Relaxed surfaces of Sr2OTe (P4/nmm)

Miller indices refer to the conventional cell with roughly a = 4.8 Å, c = 9.6 Å. A slab's termination, or an adsorbate's site, needn't be the most stable one. Unless it was free, the lattice is the bulk crystal's, which may come from another functional.

A (001) slab (4 O, 8 Sr and 4 Te atoms), relaxed in r2SCAN+rVV10:
16
Lattice="4.76 0 0 0 4.76 0 0 0 31.1275" pbc="T T F"
Sr 1.19 1.19 7.743
Te 3.57 3.57 7.884
O 1.19 1.19 10.045
Sr 3.57 1.19 10.829
Sr 1.19 3.57 10.829
O 3.57 3.57 11.62
Te 1.19 1.19 13.735
Sr 3.57 3.57 13.967
Sr 1.19 1.19 17.161
Te 3.57 3.57 17.392
O 1.19 1.19 19.507
Sr 3.57 1.19 20.298
Sr 1.19 3.57 20.298
O 3.57 3.57 21.082
Te 1.19 1.19 23.243
Sr 3.57 3.57 23.384
